Relaxed structures from a DFT study of MoH2(cyclo[CCHCHCHCH])Cp adsorbed on Mo(110)

They can include metastable forms and reference structures, such as a clean host or a free molecule. Learned potentials proposed many of the starting structures, and made any amorphous part.

A slab (C10H11Mo101), relaxed in rev-vdW-DF2 with the first 50 atoms held:
122
Lattice="13.6343 0 0 -4.5448 12.8545 0 0 0 25" pbc="T T F"
Mo 0 0 6
Mo 2.727 0 6
Mo 5.454 0 6
Mo 8.181 0 6
Mo 10.907 0 6
Mo -0.909 2.571 6
Mo 1.818 2.571 6
Mo 4.545 2.571 6
Mo 7.272 2.571 6
Mo 9.998 2.571 6
Mo -1.818 5.142 6
Mo 0.909 5.142 6
Mo 3.636 5.142 6
Mo 6.363 5.142 6
Mo 9.089 5.142 6
Mo -2.727 7.713 6
Mo 0 7.713 6
Mo 2.727 7.713 6
Mo 5.454 7.713 6
Mo 8.181 7.713 6
Mo -3.636 10.284 6
Mo -0.909 10.284 6
Mo 1.818 10.284 6
Mo 4.545 10.284 6
Mo 7.272 10.284 6
Mo 0.909 1.286 8.226
Mo 3.636 1.286 8.226
Mo 6.363 1.286 8.226
Mo 9.089 1.286 8.226
Mo 11.816 1.286 8.226
Mo 0 3.856 8.226
Mo 2.727 3.856 8.226
Mo 5.454 3.856 8.226
Mo 8.181 3.856 8.226
Mo 10.907 3.856 8.226
Mo -0.909 6.427 8.226
Mo 1.818 6.427 8.226
Mo 4.545 6.427 8.226
Mo 7.272 6.427 8.226
Mo 9.999 6.427 8.226
Mo -1.818 8.998 8.226
Mo 0.909 8.998 8.226
Mo 3.636 8.998 8.226
Mo 6.363 8.998 8.226
Mo 9.089 8.998 8.226
Mo -2.727 11.569 8.226
Mo 0 11.569 8.226
Mo 2.727 11.569 8.226
Mo 5.454 11.569 8.226
Mo 8.181 11.569 8.226
Mo 10.007 2.567 10.445
Mo 3.663 5.135 10.446
Mo -1.836 12.847 10.438
Mo 9.08 12.846 10.433
Mo 5.444 -0.001 10.458
Mo 8.169 0.007 10.458
Mo 10.904 0.003 10.454
Mo -0.909 2.57 10.458
Mo 1.819 2.571 10.476
Mo 4.548 2.563 10.46
Mo 7.262 2.573 10.47
Mo -1.811 5.139 10.454
Mo 0.915 5.144 10.452
Mo 6.369 5.141 10.459
Mo 9.095 5.134 10.459
Mo -2.726 7.71 10.459
Mo -0.002 7.717 10.45
Mo 2.722 7.713 10.456
Mo 5.449 7.717 10.464
Mo 8.18 7.71 10.465
Mo -3.633 10.279 10.46
Mo -0.903 10.284 10.456
Mo 1.823 10.283 10.45
Mo 4.543 10.287 10.459
Mo 7.266 10.279 10.46
Mo 0.856 1.27 12.626
Mo 9.126 1.276 12.573
Mo 11.809 1.289 12.605
Mo 2.743 3.899 12.627
Mo 8.234 3.862 12.563
Mo 10.932 3.856 12.599
Mo -0.912 6.433 12.595
Mo 10.012 6.432 12.597
Mo 1.799 6.455 12.573
Mo 4.549 6.47 12.568
Mo 7.293 6.457 12.572
Mo -1.822 8.99 12.602
Mo 0.911 9.008 12.601
Mo 3.635 9.015 12.603
Mo 6.363 9.016 12.604
Mo 9.095 9.003 12.605
Mo 0.013 11.543 12.572
Mo -2.717 11.553 12.568
Mo 2.722 11.575 12.598
Mo 5.452 11.561 12.604
Mo 8.172 11.57 12.574
Mo 3.642 1.268 12.688
Mo 6.345 1.253 12.688
Mo -0.02 3.867 12.679
Mo 5.519 3.9 12.747
H 1.468 4.361 14.034
H 2.175 0.885 14.056
C 3.864 2.947 14.511
C 4.889 1.806 14.577
C 6.194 2.491 14.729
Mo 1.73 2.603 14.714
C 4.593 4.165 14.888
C 5.977 3.888 15.036
H 7.101 1.986 15.084
H 4.676 0.96 15.248
H 4.104 5.09 15.2
H 6.73 4.555 15.453
H 13.125 0.873 15.863
H -0.82 3.562 16.027
C 0.238 1.587 16.195
C 0.076 3.002 16.279
H 1.991 0.272 16.708
C 1.558 1.269 16.659
C 1.295 3.552 16.805
C 2.195 2.477 17.044
H 1.493 4.606 16.985
H 3.212 2.57 17.417

A slab (C10H11Mo101), relaxed in rev-vdW-DF2 with the first 50 atoms held:
122
Lattice="13.6343 0 0 -4.5448 12.8545 0 0 0 25" pbc="T T F"
Mo 0 0 6
Mo 2.727 0 6
Mo 5.454 0 6
Mo 8.181 0 6
Mo 10.907 0 6
Mo -0.909 2.571 6
Mo 1.818 2.571 6
Mo 4.545 2.571 6
Mo 7.272 2.571 6
Mo 9.998 2.571 6
Mo -1.818 5.142 6
Mo 0.909 5.142 6
Mo 3.636 5.142 6
Mo 6.363 5.142 6
Mo 9.089 5.142 6
Mo -2.727 7.713 6
Mo 0 7.713 6
Mo 2.727 7.713 6
Mo 5.454 7.713 6
Mo 8.181 7.713 6
Mo -3.636 10.284 6
Mo -0.909 10.284 6
Mo 1.818 10.284 6
Mo 4.545 10.284 6
Mo 7.272 10.284 6
Mo 0.909 1.286 8.226
Mo 3.636 1.286 8.226
Mo 6.363 1.286 8.226
Mo 9.089 1.286 8.226
Mo 11.816 1.286 8.226
Mo 0 3.856 8.226
Mo 2.727 3.856 8.226
Mo 5.454 3.856 8.226
Mo 8.181 3.856 8.226
Mo 10.907 3.856 8.226
Mo -0.909 6.427 8.226
Mo 1.818 6.427 8.226
Mo 4.545 6.427 8.226
Mo 7.272 6.427 8.226
Mo 9.999 6.427 8.226
Mo -1.818 8.998 8.226
Mo 0.909 8.998 8.226
Mo 3.636 8.998 8.226
Mo 6.363 8.998 8.226
Mo 9.089 8.998 8.226
Mo -2.727 11.569 8.226
Mo 0 11.569 8.226
Mo 2.727 11.569 8.226
Mo 5.454 11.569 8.226
Mo 8.181 11.569 8.226
Mo 1.818 2.569 10.45
Mo 12.719 2.575 10.447
Mo 6.368 5.152 10.441
Mo 4.545 10.285 10.449
Mo 10.908 -0.001 10.454
Mo 13.628 0.006 10.454
Mo 4.536 2.575 10.47
Mo 7.272 2.579 10.459
Mo 9.999 2.565 10.453
Mo -1.814 5.145 10.458
Mo 0.917 5.139 10.457
Mo 3.641 5.145 10.463
Mo 9.094 5.143 10.46
Mo -2.723 7.714 10.462
Mo 0.012 7.706 10.454
Mo 2.73 7.71 10.45
Mo 5.454 7.712 10.453
Mo 8.183 7.72 10.463
Mo -0.913 10.275 10.46
Mo 1.797 10.303 10.483
Mo 7.266 10.287 10.46
Mo 9.983 10.285 10.458
Mo -1.802 12.821 10.451
Mo 3.635 12.846 10.456
Mo 0.9 12.852 10.453
Mo 3.594 1.243 12.613
Mo 0.864 1.316 12.564
Mo 9.109 1.292 12.582
Mo 11.802 1.292 12.607
Mo 6.413 1.351 12.591
Mo 0.001 3.869 12.594
Mo 8.208 3.876 12.575
Mo 10.913 3.862 12.599
Mo -0.908 6.418 12.595
Mo 1.831 6.41 12.605
Mo 4.55 6.428 12.603
Mo 7.268 6.429 12.583
Mo 10.002 6.429 12.604
Mo -1.814 8.982 12.555
Mo 0.944 8.951 12.58
Mo 3.654 8.99 12.577
Mo 6.359 9.006 12.606
Mo 9.068 8.992 12.597
Mo -2.783 11.563 12.567
Mo 2.754 11.573 12.59
Mo 5.461 11.569 12.602
Mo 8.16 11.572 12.603
Mo 2.722 3.877 12.682
Mo 5.439 3.887 12.658
Mo -0.044 11.507 12.918
H 2.664 2.248 13.993
H 6.176 2.631 14.101
C 4.528 0.256 14.597
Mo 4.424 2.49 14.722
C 1.198 12.258 14.693
H 2.22 12.649 14.834
C -1.106 12.169 14.885
C 0.819 10.911 15.048
H -2.153 12.462 15.021
C -0.595 10.867 15.161
H 1.506 10.101 15.293
H -1.182 9.998 15.458
H 5.471 5.142 15.828
H 2.796 4.724 15.943
C 3.569 4.014 16.224
C 4.978 4.235 16.165
C 5.628 3.061 16.675
C 3.353 2.706 16.778
H 6.702 2.913 16.754
H 2.387 2.239 16.95
C 4.626 2.133 17.058
H 4.801 1.136 17.456

A slab (C10H11Mo101), relaxed in rev-vdW-DF2 with the first 50 atoms held:
122
Lattice="13.6343 0 0 -4.5448 12.8545 0 0 0 25" pbc="T T F"
Mo 0 0 6
Mo 2.727 0 6
Mo 5.454 0 6
Mo 8.181 0 6
Mo 10.907 0 6
Mo -0.909 2.571 6
Mo 1.818 2.571 6
Mo 4.545 2.571 6
Mo 7.272 2.571 6
Mo 9.998 2.571 6
Mo -1.818 5.142 6
Mo 0.909 5.142 6
Mo 3.636 5.142 6
Mo 6.363 5.142 6
Mo 9.089 5.142 6
Mo -2.727 7.713 6
Mo 0 7.713 6
Mo 2.727 7.713 6
Mo 5.454 7.713 6
Mo 8.181 7.713 6
Mo -3.636 10.284 6
Mo -0.909 10.284 6
Mo 1.818 10.284 6
Mo 4.545 10.284 6
Mo 7.272 10.284 6
Mo 0.909 1.286 8.226
Mo 3.636 1.286 8.226
Mo 6.363 1.286 8.226
Mo 9.089 1.286 8.226
Mo 11.816 1.286 8.226
Mo 0 3.856 8.226
Mo 2.727 3.856 8.226
Mo 5.454 3.856 8.226
Mo 8.181 3.856 8.226
Mo 10.907 3.856 8.226
Mo -0.909 6.427 8.226
Mo 1.818 6.427 8.226
Mo 4.545 6.427 8.226
Mo 7.272 6.427 8.226
Mo 9.999 6.427 8.226
Mo -1.818 8.998 8.226
Mo 0.909 8.998 8.226
Mo 3.636 8.998 8.226
Mo 6.363 8.998 8.226
Mo 9.089 8.998 8.226
Mo -2.727 11.569 8.226
Mo 0 11.569 8.226
Mo 2.727 11.569 8.226
Mo 5.454 11.569 8.226
Mo 8.181 11.569 8.226
Mo 3.657 5.136 10.436
Mo 6.381 5.156 10.426
Mo 1.824 10.283 10.448
Mo -1.841 12.846 10.436
Mo 0.893 12.848 10.442
Mo 9.077 12.849 10.434
Mo 8.164 0.016 10.466
Mo 10.901 0.004 10.454
Mo 4.551 2.55 10.467
Mo -0.909 2.572 10.462
Mo 1.82 2.57 10.474
Mo 7.264 2.575 10.481
Mo 10.002 2.571 10.457
Mo -1.812 5.136 10.457
Mo 0.922 5.139 10.462
Mo 9.095 5.132 10.467
Mo 0 7.712 10.454
Mo 2.722 7.712 10.456
Mo 5.451 7.719 10.458
Mo 8.186 7.717 10.463
Mo 10.907 7.707 10.46
Mo -3.632 10.281 10.462
Mo -0.904 10.279 10.458
Mo 4.544 10.286 10.456
Mo 7.268 10.282 10.46
Mo 0.859 1.278 12.635
Mo 9.119 1.281 12.599
Mo 11.806 1.293 12.604
Mo 8.182 3.846 12.603
Mo 2.772 3.885 12.65
Mo 5.491 3.938 12.647
Mo 10.929 3.857 12.602
Mo -0.909 6.429 12.592
Mo 1.81 6.444 12.586
Mo 10.005 6.424 12.601
Mo 4.556 6.457 12.562
Mo 7.291 6.464 12.566
Mo -1.825 8.982 12.605
Mo 0.916 9 12.597
Mo 3.638 9.009 12.601
Mo 6.368 9.016 12.603
Mo 9.099 9.004 12.605
Mo 0.008 11.528 12.56
Mo -2.72 11.556 12.563
Mo 2.731 11.562 12.593
Mo 5.451 11.569 12.599
Mo 8.173 11.573 12.578
Mo 6.362 1.218 12.743
Mo 3.651 1.286 12.671
Mo -0.003 3.864 12.683
H 2.169 0.898 14.052
H 1.526 4.379 14.05
C 3.986 2.783 14.536
C 4.838 1.511 14.629
Mo 1.809 2.624 14.733
C 4.93 3.869 14.848
C 6.23 1.903 14.878
C 6.265 3.36 14.935
H 4.448 0.638 15.165
H 4.62 4.85 15.209
H 7.106 3.92 15.351
H 6.907 1.293 15.481
H 13.08 1.047 15.862
H -0.647 3.748 16.083
C 0.251 1.692 16.203
C 0.204 3.113 16.316
H 1.891 0.228 16.681
C 1.541 1.258 16.653
C 1.467 3.552 16.84
H 1.753 4.583 17.039
C 2.279 2.403 17.052
H 3.303 2.406 17.419

A slab (C10H11Mo101), relaxed in rev-vdW-DF2 with the first 50 atoms held:
122
Lattice="13.6343 0 0 -4.5448 12.8545 0 0 0 25" pbc="T T F"
Mo 0 0 6
Mo 2.727 0 6
Mo 5.454 0 6
Mo 8.181 0 6
Mo 10.907 0 6
Mo -0.909 2.571 6
Mo 1.818 2.571 6
Mo 4.545 2.571 6
Mo 7.272 2.571 6
Mo 9.998 2.571 6
Mo -1.818 5.142 6
Mo 0.909 5.142 6
Mo 3.636 5.142 6
Mo 6.363 5.142 6
Mo 9.089 5.142 6
Mo -2.727 7.713 6
Mo 0 7.713 6
Mo 2.727 7.713 6
Mo 5.454 7.713 6
Mo 8.181 7.713 6
Mo -3.636 10.284 6
Mo -0.909 10.284 6
Mo 1.818 10.284 6
Mo 4.545 10.284 6
Mo 7.272 10.284 6
Mo 0.909 1.286 8.226
Mo 3.636 1.286 8.226
Mo 6.363 1.286 8.226
Mo 9.089 1.286 8.226
Mo 11.816 1.286 8.226
Mo 0 3.856 8.226
Mo 2.727 3.856 8.226
Mo 5.454 3.856 8.226
Mo 8.181 3.856 8.226
Mo 10.907 3.856 8.226
Mo -0.909 6.427 8.226
Mo 1.818 6.427 8.226
Mo 4.545 6.427 8.226
Mo 7.272 6.427 8.226
Mo 9.999 6.427 8.226
Mo -1.818 8.998 8.226
Mo 0.909 8.998 8.226
Mo 3.636 8.998 8.226
Mo 6.363 8.998 8.226
Mo 9.089 8.998 8.226
Mo -2.727 11.569 8.226
Mo 0 11.569 8.226
Mo 2.727 11.569 8.226
Mo 5.454 11.569 8.226
Mo 8.181 11.569 8.226
Mo 0.011 0.017 10.424
Mo 10.005 2.585 10.439
Mo 9.088 5.143 10.449
Mo 5.443 7.697 10.425
Mo -0.91 10.284 10.448
Mo 1.806 10.274 10.438
Mo 10.912 0.021 10.453
Mo -0.91 2.577 10.469
Mo 1.821 2.572 10.46
Mo 4.551 2.566 10.46
Mo 7.28 2.559 10.47
Mo -1.818 5.149 10.462
Mo 0.909 5.142 10.466
Mo 3.636 5.14 10.46
Mo 6.366 5.142 10.453
Mo -0.007 7.71 10.462
Mo 2.721 7.712 10.469
Mo 8.178 7.72 10.464
Mo 10.891 7.725 10.468
Mo 4.528 10.27 10.454
Mo 7.264 10.286 10.453
Mo 9.992 10.284 10.462
Mo 0.924 12.849 10.47
Mo 3.647 12.846 10.473
Mo -1.817 12.851 10.454
Mo 0.926 1.296 12.574
Mo 3.654 1.284 12.588
Mo 11.828 1.306 12.585
Mo 5.459 3.84 12.588
Mo 0.011 3.865 12.601
Mo 2.73 3.858 12.608
Mo 8.179 3.875 12.594
Mo 10.904 3.882 12.582
Mo -0.908 6.427 12.604
Mo 1.813 6.41 12.601
Mo 4.544 6.418 12.576
Mo 7.274 6.411 12.587
Mo 9.975 6.45 12.6
Mo -1.845 9.01 12.6
Mo 0.882 8.994 12.58
Mo 3.614 8.976 12.578
Mo 6.391 8.995 12.604
Mo -2.707 11.569 12.586
Mo -0.016 11.564 12.595
Mo 8.21 11.57 12.594
Mo 6.395 1.262 12.659
Mo 9.098 1.353 12.683
Mo 9.074 8.996 12.686
Mo 2.668 11.535 12.687
Mo 5.452 11.568 12.668
H 9.769 1.022 14.415
H 3.25 10.989 14.402
C 5.744 10.025 14.713
C 7.027 11.952 14.719
C 7.149 9.595 14.758
C 7.963 10.833 14.775
C 5.636 11.489 14.809
Mo 3.851 12.7 14.795
H 11.855 0.105 15.047
H 4.935 9.379 15.069
H 7.446 8.722 15.344
H 8.893 10.897 15.343
H 5.851 1.62 15.352
C 6.637 1.07 15.874
H 8.244 2.608 16.11
H 1.203 11.884 16.093
C 7.89 1.596 16.293
C 2.03 12.564 16.283
C 8.6 0.566 16.989
C 3.239 12.25 16.983
H 9.584 0.661 17.44
H 3.488 11.292 17.431
